Relaxed structures: I-43d Bi4Si3O12(100) on P4/mbm KAlF4(001)

1 cell of Bi4Si3O12(100) on 4 of KAlF4(001), with [001] along [100]; the film is strained by −2.7% and −2.7% in the plane and +1.6% along its normal. The learned potential PET-MAD placed the film on the substrate, for up to three pairs of terminations. DFT then relaxed up to 6 Å on each side of the interface, with the rest of the substrate held and the rest of the film rigid, and the same atoms of each slab alone.

The interface (24 Al, 32 Bi, 96 F, 24 K, 96 O and 24 Si atoms), relaxed in r2SCAN+rVV10:
296
Lattice="9.9631 0 0 0 9.9631 0 0 0 56" pbc="T T F"
K 4.971 2.484 6.924
K 9.953 2.484 6.924
K 4.971 7.466 6.924
K 9.953 7.466 6.924
F 2.482 2.501 7.578
F 7.463 2.501 7.578
F 4.96 4.974 7.578
F 9.942 4.974 7.578
F 2.482 7.482 7.578
F 7.463 7.482 7.578
F 4.96 9.956 7.578
F 9.942 9.956 7.578
F 1.517 0.964 9.348
F 6.499 0.964 9.348
F 4.023 1.542 9.349
F 9.004 1.542 9.349
F 1.517 5.946 9.348
F 6.499 5.946 9.348
F 4.023 6.524 9.349
F 9.004 6.524 9.349
Al 4.971 0 9.351
Al 9.953 0 9.351
Al 2.48 2.493 9.351
Al 7.462 2.493 9.351
F 0.935 3.437 9.351
F 5.917 3.437 9.351
F 3.441 4.021 9.37
F 8.423 4.021 9.37
Al 4.971 4.981 9.351
Al 9.953 4.981 9.351
Al 2.48 7.474 9.351
Al 7.462 7.474 9.351
F 0.935 8.418 9.351
F 5.917 8.418 9.351
F 3.441 9.003 9.37
F 8.423 9.003 9.37
F 4.978 0.007 11.122
F 9.96 0.007 11.122
F 2.476 2.484 11.122
F 7.458 2.484 11.122
F 4.978 4.989 11.122
F 9.96 4.989 11.122
F 2.476 7.465 11.122
F 7.458 7.465 11.122
K 2.491 0 12.432
K 7.472 0 12.432
K 0 2.491 12.432
K 4.982 2.491 12.432
K 2.491 4.982 12.432
K 7.472 4.982 12.432
K 0 7.472 12.432
K 4.982 7.472 12.432
F 0 0 13.726
F 4.982 0 13.726
F 2.491 2.491 13.726
F 7.472 2.491 13.726
F 0 4.982 13.726
F 4.982 4.982 13.726
F 2.491 7.472 13.726
F 7.472 7.472 13.726
Al 0 0 15.494
Al 4.982 0 15.494
F 1.546 0.945 15.494
F 6.527 0.945 15.494
F 4.037 1.546 15.494
F 9.018 1.546 15.494
Al 2.491 2.491 15.494
Al 7.472 2.491 15.494
F 0.945 3.436 15.494
F 5.926 3.436 15.494
F 3.436 4.037 15.494
F 8.417 4.037 15.494
Al 0 4.982 15.494
Al 4.982 4.982 15.494
F 1.546 5.926 15.494
F 6.527 5.926 15.494
F 4.037 6.527 15.494
F 9.018 6.527 15.494
Al 2.491 7.472 15.494
Al 7.472 7.472 15.494
F 0.945 8.417 15.494
F 5.926 8.417 15.494
F 3.436 9.018 15.494
F 8.417 9.018 15.494
F 0 0 17.263
F 4.982 0 17.263
F 2.491 2.491 17.263
F 7.472 2.491 17.263
F 0 4.982 17.263
F 4.982 4.982 17.263
F 2.491 7.472 17.263
F 7.472 7.472 17.263
K 2.491 0 18.556
K 7.472 0 18.556
K 0 2.491 18.556
K 4.982 2.491 18.556
K 2.491 4.982 18.556
K 7.472 4.982 18.556
K 0 7.472 18.556
K 4.982 7.472 18.556
F 2.403 2.56 19.868
F 7.389 2.567 19.871
F 0.052 4.915 19.873
F 5.063 4.878 19.866
F 2.377 7.539 19.861
F 7.418 7.542 19.882
F 0.058 9.857 19.891
F 5.056 9.894 19.851
F 4.037 6.521 21.429
F 4.034 1.545 21.466
F 9.024 1.551 21.47
F 9.018 6.534 21.517
Al 5 0.016 21.615
F 1.552 0.962 21.632
F 6.546 0.959 21.62
Al 2.504 2.5 21.633
Al 7.491 2.498 21.636
F 3.452 4.047 21.631
F 8.43 4.051 21.634
Al 0.006 4.999 21.638
Al 4.995 4.996 21.63
F 1.555 5.939 21.629
F 6.541 5.943 21.632
Al 2.508 7.479 21.621
F 3.455 9.025 21.594
Al 0.002 0.016 21.659
Al 7.486 7.492 21.653
F 5.957 8.449 21.737
F 8.427 9.035 21.673
F 0.984 3.478 21.759
F 5.968 3.475 21.781
F 0.992 8.461 21.803
F 4.938 0.109 23.371
F 9.905 0.132 23.427
F 2.601 2.442 23.401
F 7.593 2.438 23.399
F 4.924 5.113 23.397
F 9.916 5.083 23.407
F 2.645 7.395 23.379
F 7.549 7.431 23.425
K 2.435 4.936 24.009
K 7.432 4.926 24.011
K 2.488 9.879 23.958
K 7.366 9.954 24.136
O 3.504 9.433 26.455
O 6.271 9.744 26.968
Si 4.811 9.325 27.428
Bi 2.105 0.149 27.899
O 1.479 8.072 27.933
O 5.204 7.801 28.03
Bi 7.424 8.266 28.284
O 0.162 5.669 28.363
Bi 3.694 6.304 28.592
O 4.058 0.086 28.768
Si 0.706 7.065 28.974
O 4.351 4.386 29.214
O 7.529 0.069 29.292
O 2.257 2.694 29.275
O 9.266 2.087 29.414
Bi 0.417 3.88 29.798
O 9.546 7.915 29.756
O 1.956 6.63 29.969
Si 3.414 3.434 30.144
Si 8.337 1.064 30.255
O 6.942 7.539 30.39
O 4.436 6.769 30.572
O 4.496 2.546 30.964
Bi 4.987 0.41 31.061
O 7.152 1.805 31.102
Bi 6.524 3.846 31.093
O 2.582 4.275 31.313
O 9.15 0.234 31.417
Si 5.769 7.15 31.435
O 2.925 0.211 31.539
O 8.656 4.117 31.571
Bi 9.031 8.073 31.845
O 0.429 5.886 32.143
Bi 2.514 6.441 32.088
O 1.157 8.389 32.267
O 6.218 5.892 32.379
O 5.376 8.381 32.43
Si 9.516 4.705 32.816
Si 2.044 9.661 32.778
O 5.125 1.007 33.216
O 6.384 3.396 33.186
O 1.177 0.915 33.424
O 0.414 3.47 33.427
Bi 9.028 1.418 33.632
Bi 2.528 2.968 33.633
O 8.663 5.32 34.035
O 2.891 9.03 34.035
Si 5.778 2.193 34.101
O 2.65 5.081 34.168
O 8.905 9.271 34.17
Bi 6.552 5.442 34.575
Bi 5.003 8.906 34.573
O 4.501 6.792 34.777
O 7.056 7.557 34.779
O 6.95 1.552 35.026
O 4.606 2.838 35.024
Si 3.279 5.93 35.403
Si 8.275 8.421 35.404
O 9.549 1.642 35.772
O 2.006 2.742 35.769
O 2.09 6.822 36.043
O 9.466 7.531 36.044
Bi 0.03 5.443 36.237
Bi 1.562 8.912 36.239
O 3.858 5.059 36.647
Si 0.796 2.194 36.704
O 7.695 9.29 36.65
O 7.893 5.259 36.756
O 3.663 9.089 36.757
Bi 7.511 1.426 37.17
Bi 4.045 2.96 37.167
O 5.421 0.898 37.36
O 6.134 3.488 37.358
O 1.349 0.984 37.637
O 0.247 3.404 37.637
Si 7.024 4.677 38.001
Si 4.531 9.672 38.001
O 0.15 6.004 38.38
O 1.438 8.345 38.377
O 6.158 5.897 38.625
O 5.396 8.452 38.628
Bi 4.047 6.399 38.833
Bi 7.51 7.949 38.834
O 3.682 0.338 39.236
O 7.872 4.048 39.236
Si 0.796 7.174 39.303
O 7.631 0.099 39.369
O 3.923 4.289 39.372
Bi 1.57 0.46 39.777
Bi 0.021 3.924 39.775
O 9.482 1.811 39.978
O 2.075 2.575 39.98
O 1.969 6.534 40.227
O 9.588 7.819 40.226
Si 8.261 0.948 40.605
Si 3.294 3.44 40.606
O 4.567 6.624 40.973
O 6.988 7.724 40.97
O 7.071 1.841 41.244
O 4.484 2.549 41.245
Bi 5.012 0.461 41.438
Bi 6.544 3.93 41.441
O 8.84 0.078 41.848
O 2.714 4.309 41.852
Si 5.778 7.175 41.905
O 2.912 0.278 41.957
O 8.644 4.108 41.958
Bi 2.53 6.407 42.371
Bi 9.027 7.942 42.368
O 0.44 5.88 42.561
O 1.152 8.47 42.56
O 6.33 5.966 42.838
O 5.229 8.386 42.839
Si 9.534 4.674 43.202
Si 2.003 9.704 43.177
O 5.048 1.028 43.542
O 6.438 3.366 43.618
O 1.086 0.942 43.697
O 0.433 3.462 43.792
Bi 8.979 1.569 44.037
Bi 2.594 2.893 44.168
Si 5.778 2.153 44.51
O 8.672 5.272 44.461
O 2.829 9.139 44.471
O 2.525 5.061 44.719
O 7.231 7.668 44.931
Bi 5.085 8.935 44.905
Bi 6.535 5.491 44.968
O 4.457 6.844 44.995
O 9.215 9.508 45.081
O 6.916 1.271 45.249
O 4.58 2.774 45.419
Si 3.256 6.057 45.797
Si 8.198 8.474 45.991
O 2.026 1.976 46.059
O 9.303 2.48 46.087
Bi 1.218 9.067 46.334
O 2.117 7.025 46.426
Bi 9.948 5.357 46.577
O 9.484 7.651 46.629
Si 0.762 2.313 47.009
O 6.545 3.336 46.985
O 4.05 5.283 46.968
O 7.279 9.177 47.067
O 7.995 5.438 47.453
Bi 7.906 1.433 47.564
Bi 4.493 3.452 47.741
O 0.992 3.733 47.724
O 0.332 0.94 47.798
Si 7.234 4.231 48.265
O 8.237 3.188 48.937
O 5.844 4.565 49.036

The strained slab of I-43d Bi4Si3O12(100) alone (32 Bi, 96 O and 24 Si atoms), relaxed in r2SCAN+rVV10:
152
Lattice="9.9631 0 0 0 9.9631 0 0 0 35.84" pbc="T T F"
O 3.521 9.297 6.607
O 6.229 9.705 7.27
Si 4.783 9.175 7.64
Bi 2.084 0.01 8.003
O 5.229 7.633 8.142
O 1.389 7.973 8.055
Bi 7.437 8.246 8.501
O 0.113 5.603 8.611
Bi 3.685 6.233 8.794
O 3.966 9.801 8.988
Si 0.676 7.01 9.179
O 4.375 4.339 9.416
O 7.553 0.044 9.512
O 2.26 2.677 9.484
O 9.243 2.085 9.616
Bi 0.417 3.841 10.036
O 9.544 7.895 9.963
O 1.944 6.63 10.167
Si 3.418 3.407 10.353
Si 8.337 1.053 10.472
O 6.923 7.537 10.587
O 4.43 6.737 10.767
O 4.496 2.517 11.174
Bi 4.973 0.382 11.275
O 7.149 1.782 11.325
Bi 6.52 3.824 11.306
O 2.61 4.269 11.522
O 9.167 0.232 11.63
Si 5.758 7.131 11.634
O 2.923 0.21 11.766
O 8.644 4.098 11.793
Bi 9.034 8.069 12.053
Bi 2.512 6.426 12.288
O 0.425 5.869 12.354
O 1.153 8.377 12.478
O 6.218 5.883 12.585
O 5.354 8.363 12.627
Si 9.509 4.692 13.031
Si 2.038 9.648 12.994
O 5.131 0.988 13.423
O 6.372 3.385 13.4
O 1.171 0.901 13.637
O 0.408 3.456 13.64
Bi 9.023 1.403 13.845
Bi 2.522 2.953 13.846
O 8.657 5.305 14.248
O 2.885 9.015 14.248
Si 5.772 2.178 14.314
O 2.644 5.066 14.381
O 8.899 9.256 14.383
Bi 6.546 5.428 14.788
Bi 4.997 8.891 14.786
O 4.495 6.778 14.99
O 7.05 7.542 14.992
O 6.944 1.538 15.239
O 4.601 2.823 15.237
Si 3.273 5.915 15.616
Si 8.269 8.407 15.617
O 9.543 1.628 15.985
O 2 2.728 15.982
O 2.084 6.808 16.256
O 9.46 7.516 16.257
Bi 0.024 5.429 16.45
Bi 1.556 8.897 16.452
Si 0.791 2.179 16.917
O 3.853 5.045 16.86
O 7.689 9.276 16.863
O 7.887 5.245 16.969
O 3.657 9.075 16.97
Bi 7.505 1.411 17.383
Bi 4.039 2.946 17.38
O 5.415 0.884 17.573
O 6.128 3.474 17.571
O 1.343 0.97 17.85
O 0.241 3.389 17.851
Si 7.018 4.662 18.214
Si 4.526 9.658 18.214
O 0.144 5.989 18.593
O 1.432 8.331 18.59
O 6.152 5.882 18.838
O 5.39 8.438 18.841
Bi 4.041 6.385 19.046
Bi 7.504 7.935 19.047
O 3.676 0.324 19.449
O 7.866 4.034 19.449
Si 0.79 7.16 19.516
O 7.626 0.085 19.582
O 3.917 4.275 19.585
Bi 1.564 0.446 19.99
Bi 0.015 3.91 19.988
O 9.476 1.796 20.191
O 2.069 2.561 20.193
O 1.963 6.519 20.441
O 9.582 7.805 20.439
Si 8.255 0.934 20.817
Si 3.288 3.425 20.819
O 4.561 6.609 21.186
O 6.982 7.709 21.183
O 7.066 1.826 21.457
O 4.478 2.535 21.458
Bi 5.006 0.447 21.651
Bi 6.538 3.916 21.654
O 8.834 0.063 22.061
O 2.708 4.294 22.065
Si 5.772 7.161 22.118
O 2.906 0.263 22.17
O 8.638 4.093 22.171
Bi 2.524 6.393 22.584
Bi 9.021 7.927 22.581
O 0.434 5.866 22.774
O 1.146 8.455 22.773
O 6.324 5.951 23.051
O 5.223 8.371 23.052
Si 9.528 4.66 23.415
Si 1.998 9.69 23.39
O 5.042 1.014 23.755
O 6.433 3.352 23.831
O 1.08 0.928 23.91
O 0.427 3.447 24.005
Bi 8.973 1.554 24.25
Bi 2.588 2.879 24.381
Si 5.772 2.139 24.723
O 8.666 5.258 24.674
O 2.824 9.125 24.684
O 2.519 5.047 24.932
O 7.225 7.653 25.145
Bi 5.079 8.921 25.118
Bi 6.529 5.477 25.181
O 4.451 6.829 25.208
O 9.209 9.493 25.294
O 6.91 1.256 25.462
O 4.574 2.76 25.631
Si 3.25 6.042 26.01
Si 8.192 8.46 26.204
O 2.02 1.961 26.272
O 9.297 2.465 26.3
Bi 1.212 9.053 26.547
O 2.111 7.011 26.64
Bi 9.943 5.343 26.79
O 9.478 7.637 26.842
Si 0.756 2.299 27.222
O 6.539 3.322 27.198
O 4.044 5.268 27.181
O 7.273 9.162 27.279
O 7.989 5.423 27.666
Bi 7.9 1.419 27.777
O 0.987 3.719 27.937
O 0.326 0.925 28.011
Bi 4.487 3.438 27.954
Si 7.229 4.217 28.478
O 8.231 3.173 29.15
O 5.838 4.55 29.249
